Relaxed structures from a DFT study of CO2 adsorbed on Ru(0001)

They can include metastable forms and reference structures, such as a clean host or a free molecule. Learned potentials proposed many of the starting structures, and made any amorphous part.

A slab (CO2Ru64), relaxed in rev-vdW-DF2 with the first 32 atoms held:
67
Lattice="10.8425 0 0 -5.4212 9.3898 0 0 0 22.5" pbc="T T F"
Ru 0 1.565 6
Ru 2.711 1.565 6
Ru 5.421 1.565 6
Ru 8.132 1.565 6
Ru -1.355 3.912 6
Ru 1.355 3.912 6
Ru 4.066 3.912 6
Ru 6.777 3.912 6
Ru -2.711 6.26 6
Ru 0 6.26 6
Ru 2.711 6.26 6
Ru 5.421 6.26 6
Ru -4.066 8.607 6
Ru -1.355 8.607 6
Ru 1.355 8.607 6
Ru 4.066 8.607 6
Ru 1.355 0.783 8.138
Ru 4.066 0.783 8.138
Ru 6.777 0.783 8.138
Ru 9.487 0.783 8.138
Ru 0 3.13 8.138
Ru 2.711 3.13 8.138
Ru 5.421 3.13 8.138
Ru 8.132 3.13 8.138
Ru -1.355 5.477 8.138
Ru 1.355 5.477 8.138
Ru 4.066 5.477 8.138
Ru 6.777 5.477 8.138
Ru -2.711 7.825 8.138
Ru 0 7.825 8.138
Ru 2.711 7.825 8.138
Ru 5.421 7.825 8.138
Ru 0.009 1.558 10.272
Ru 2.714 1.557 10.271
Ru 5.427 1.562 10.261
Ru 8.138 1.559 10.257
Ru -1.344 3.912 10.275
Ru 1.365 3.907 10.273
Ru 4.075 3.914 10.271
Ru 6.781 3.909 10.27
Ru -2.704 6.256 10.271
Ru 0.006 6.25 10.275
Ru 2.721 6.255 10.272
Ru 5.425 6.257 10.265
Ru -4.061 8.605 10.265
Ru -1.35 8.605 10.27
Ru 1.363 8.605 10.257
Ru 4.071 8.605 10.268
Ru 1.339 0.781 12.33
Ru 9.479 0.773 12.331
Ru 0.015 3.122 12.331
Ru 2.686 3.144 12.324
Ru 8.166 3.15 12.325
Ru -1.351 5.475 12.33
Ru 1.37 5.468 12.331
Ru 4.059 5.492 12.33
Ru 6.79 5.502 12.324
Ru -2.725 7.801 12.324
Ru -0.001 7.785 12.325
Ru 2.715 7.836 12.331
Ru 5.42 7.826 12.334
Ru 4.048 0.733 12.355
Ru 6.809 0.763 12.393
Ru 5.455 3.17 12.355
C 5.621 1.449 13.964
O 4.658 0.691 14.387
O 5.796 2.663 14.387

A slab (CO2Ru64), relaxed in rev-vdW-DF2 with the first 32 atoms held:
67
Lattice="10.8425 0 0 -5.4212 9.3898 0 0 0 22.5" pbc="T T F"
Ru 0 1.565 6
Ru 2.711 1.565 6
Ru 5.421 1.565 6
Ru 8.132 1.565 6
Ru -1.355 3.912 6
Ru 1.355 3.912 6
Ru 4.066 3.912 6
Ru 6.777 3.912 6
Ru -2.711 6.26 6
Ru 0 6.26 6
Ru 2.711 6.26 6
Ru 5.421 6.26 6
Ru -4.066 8.607 6
Ru -1.355 8.607 6
Ru 1.355 8.607 6
Ru 4.066 8.607 6
Ru 1.355 0.783 8.138
Ru 4.066 0.783 8.138
Ru 6.777 0.783 8.138
Ru 9.487 0.783 8.138
Ru 0 3.13 8.138
Ru 2.711 3.13 8.138
Ru 5.421 3.13 8.138
Ru 8.132 3.13 8.138
Ru -1.355 5.477 8.138
Ru 1.355 5.477 8.138
Ru 4.066 5.477 8.138
Ru 6.777 5.477 8.138
Ru -2.711 7.825 8.138
Ru 0 7.825 8.138
Ru 2.711 7.825 8.138
Ru 5.421 7.825 8.138
Ru 0.007 1.561 10.27
Ru 2.717 1.561 10.269
Ru 5.429 1.561 10.27
Ru 8.139 1.561 10.268
Ru -1.348 3.909 10.268
Ru 1.363 3.908 10.268
Ru 4.073 3.909 10.268
Ru 6.784 3.908 10.269
Ru -2.703 6.256 10.269
Ru 0.007 6.256 10.27
Ru 2.717 6.256 10.272
Ru 5.428 6.256 10.268
Ru -4.059 8.603 10.269
Ru -1.348 8.603 10.268
Ru 1.362 8.603 10.269
Ru 4.074 8.603 10.268
Ru 1.358 0.781 12.333
Ru 4.069 0.78 12.332
Ru 6.778 0.781 12.333
Ru 9.491 0.782 12.332
Ru 0.001 3.126 12.332
Ru 2.715 3.127 12.332
Ru 5.423 3.13 12.332
Ru 8.135 3.128 12.333
Ru -1.354 5.476 12.332
Ru 1.357 5.474 12.336
Ru 4.073 5.474 12.332
Ru 6.778 5.476 12.332
Ru -2.707 7.823 12.332
Ru 0 7.825 12.331
Ru 2.715 7.826 12.335
Ru 5.425 7.822 12.332
O 1.427 5.616 15.626
C 2.005 6.633 15.651
O 2.584 7.65 15.678

A slab (CO2Ru64), relaxed in rev-vdW-DF2 with the first 32 atoms held:
67
Lattice="10.8425 0 0 -5.4212 9.3898 0 0 0 22.5" pbc="T T F"
Ru 0 1.565 6
Ru 2.711 1.565 6
Ru 5.421 1.565 6
Ru 8.132 1.565 6
Ru -1.355 3.912 6
Ru 1.355 3.912 6
Ru 4.066 3.912 6
Ru 6.777 3.912 6
Ru -2.711 6.26 6
Ru 0 6.26 6
Ru 2.711 6.26 6
Ru 5.421 6.26 6
Ru -4.066 8.607 6
Ru -1.355 8.607 6
Ru 1.355 8.607 6
Ru 4.066 8.607 6
Ru 1.355 0.783 8.138
Ru 4.066 0.783 8.138
Ru 6.777 0.783 8.138
Ru 9.487 0.783 8.138
Ru 0 3.13 8.138
Ru 2.711 3.13 8.138
Ru 5.421 3.13 8.138
Ru 8.132 3.13 8.138
Ru -1.355 5.477 8.138
Ru 1.355 5.477 8.138
Ru 4.066 5.477 8.138
Ru 6.777 5.477 8.138
Ru -2.711 7.825 8.138
Ru 0 7.825 8.138
Ru 2.711 7.825 8.138
Ru 5.421 7.825 8.138
Ru 0.006 1.561 10.252
Ru 2.708 1.569 10.272
Ru 5.429 1.561 10.267
Ru 8.144 1.565 10.263
Ru -1.339 3.909 10.285
Ru 1.357 3.908 10.274
Ru 4.069 3.908 10.265
Ru 6.785 3.907 10.273
Ru -2.705 6.256 10.271
Ru 0.007 6.26 10.269
Ru 2.719 6.261 10.27
Ru 5.426 6.254 10.269
Ru -4.058 8.606 10.271
Ru -1.345 8.603 10.269
Ru 1.36 8.605 10.262
Ru 4.07 8.607 10.278
Ru 1.368 0.764 12.327
Ru 4.068 0.783 12.33
Ru 6.781 0.782 12.331
Ru 9.485 0.765 12.327
Ru 2.751 3.099 12.325
Ru 5.415 3.126 12.329
Ru 8.111 3.132 12.329
Ru -1.394 5.503 12.324
Ru 4.093 5.481 12.324
Ru 6.777 5.47 12.331
Ru -2.707 7.828 12.327
Ru -0.008 7.843 12.329
Ru 2.713 7.837 12.322
Ru 5.422 7.823 12.33
Ru 1.377 5.509 12.352
Ru -0.034 3.114 12.464
C 0.582 4.046 14.201
O 1.213 5.083 14.499
O 0.013 3.111 14.78

A slab (CO2Ru64), relaxed in rev-vdW-DF2 with the first 32 atoms held:
67
Lattice="10.8425 0 0 -5.4212 9.3898 0 0 0 22.5" pbc="T T F"
Ru 0 1.565 6
Ru 2.711 1.565 6
Ru 5.421 1.565 6
Ru 8.132 1.565 6
Ru -1.355 3.912 6
Ru 1.355 3.912 6
Ru 4.066 3.912 6
Ru 6.777 3.912 6
Ru -2.711 6.26 6
Ru 0 6.26 6
Ru 2.711 6.26 6
Ru 5.421 6.26 6
Ru -4.066 8.607 6
Ru -1.355 8.607 6
Ru 1.355 8.607 6
Ru 4.066 8.607 6
Ru 1.355 0.783 8.138
Ru 4.066 0.783 8.138
Ru 6.777 0.783 8.138
Ru 9.487 0.783 8.138
Ru 0 3.13 8.138
Ru 2.711 3.13 8.138
Ru 5.421 3.13 8.138
Ru 8.132 3.13 8.138
Ru -1.355 5.477 8.138
Ru 1.355 5.477 8.138
Ru 4.066 5.477 8.138
Ru 6.777 5.477 8.138
Ru -2.711 7.825 8.138
Ru 0 7.825 8.138
Ru 2.711 7.825 8.138
Ru 5.421 7.825 8.138
Ru 0.007 1.561 10.269
Ru 2.718 1.561 10.27
Ru 5.428 1.561 10.268
Ru 8.138 1.561 10.269
Ru -1.348 3.909 10.268
Ru 1.362 3.908 10.268
Ru 4.073 3.909 10.269
Ru 6.783 3.908 10.269
Ru -2.703 6.256 10.268
Ru 0.007 6.256 10.273
Ru 2.718 6.256 10.27
Ru 5.428 6.256 10.269
Ru -4.059 8.603 10.269
Ru -1.349 8.604 10.268
Ru 1.363 8.603 10.27
Ru 4.073 8.603 10.268
Ru 1.358 0.781 12.332
Ru 4.068 0.783 12.332
Ru 6.781 0.782 12.333
Ru 9.489 0.78 12.332
Ru 0.001 3.128 12.332
Ru 2.714 3.127 12.332
Ru 5.424 3.128 12.333
Ru 8.135 3.13 12.332
Ru -1.357 5.473 12.331
Ru 1.36 5.473 12.335
Ru 4.07 5.476 12.333
Ru 6.781 5.476 12.332
Ru -2.71 7.822 12.332
Ru 0.002 7.826 12.336
Ru 2.717 7.825 12.331
Ru 5.423 7.823 12.332
C 0.638 6.671 15.644
O 0.056 7.686 15.613
O 1.22 5.656 15.677

A slab (CO2Ru64), relaxed in rev-vdW-DF2 with the first 32 atoms held:
67
Lattice="10.8425 0 0 -5.4212 9.3898 0 0 0 22.5" pbc="T T F"
Ru 0 1.565 6
Ru 2.711 1.565 6
Ru 5.421 1.565 6
Ru 8.132 1.565 6
Ru -1.355 3.912 6
Ru 1.355 3.912 6
Ru 4.066 3.912 6
Ru 6.777 3.912 6
Ru -2.711 6.26 6
Ru 0 6.26 6
Ru 2.711 6.26 6
Ru 5.421 6.26 6
Ru -4.066 8.607 6
Ru -1.355 8.607 6
Ru 1.355 8.607 6
Ru 4.066 8.607 6
Ru 1.355 0.783 8.138
Ru 4.066 0.783 8.138
Ru 6.777 0.783 8.138
Ru 9.487 0.783 8.138
Ru 0 3.13 8.138
Ru 2.711 3.13 8.138
Ru 5.421 3.13 8.138
Ru 8.132 3.13 8.138
Ru -1.355 5.477 8.138
Ru 1.355 5.477 8.138
Ru 4.066 5.477 8.138
Ru 6.777 5.477 8.138
Ru -2.711 7.825 8.138
Ru 0 7.825 8.138
Ru 2.711 7.825 8.138
Ru 5.421 7.825 8.138
Ru 0.001 1.56 10.273
Ru 2.714 1.561 10.265
Ru 5.43 1.559 10.273
Ru 8.147 1.562 10.285
Ru -1.348 3.913 10.27
Ru 1.364 3.913 10.27
Ru 4.071 3.907 10.269
Ru 6.782 3.909 10.271
Ru -2.7 6.255 10.268
Ru 0.005 6.258 10.263
Ru 2.715 6.259 10.278
Ru 5.429 6.259 10.271
Ru -4.068 8.611 10.272
Ru -1.348 8.603 10.267
Ru 1.367 8.607 10.263
Ru 4.072 8.604 10.252
Ru 1.396 0.751 12.325
Ru 4.059 0.779 12.329
Ru 6.756 0.784 12.33
Ru 2.737 3.134 12.324
Ru 5.422 3.123 12.331
Ru 8.092 3.156 12.324
Ru -1.363 5.496 12.329
Ru 1.358 5.49 12.322
Ru 4.067 5.475 12.33
Ru 6.78 5.481 12.327
Ru -2.708 7.825 12.329
Ru 0.004 7.825 12.331
Ru 2.708 7.808 12.327
Ru 5.434 7.807 12.327
Ru 0.022 3.161 12.353
Ru 9.452 0.767 12.465
C -0.779 1.702 14.203
O -0.142 2.735 14.501
O 9.488 0.772 14.782
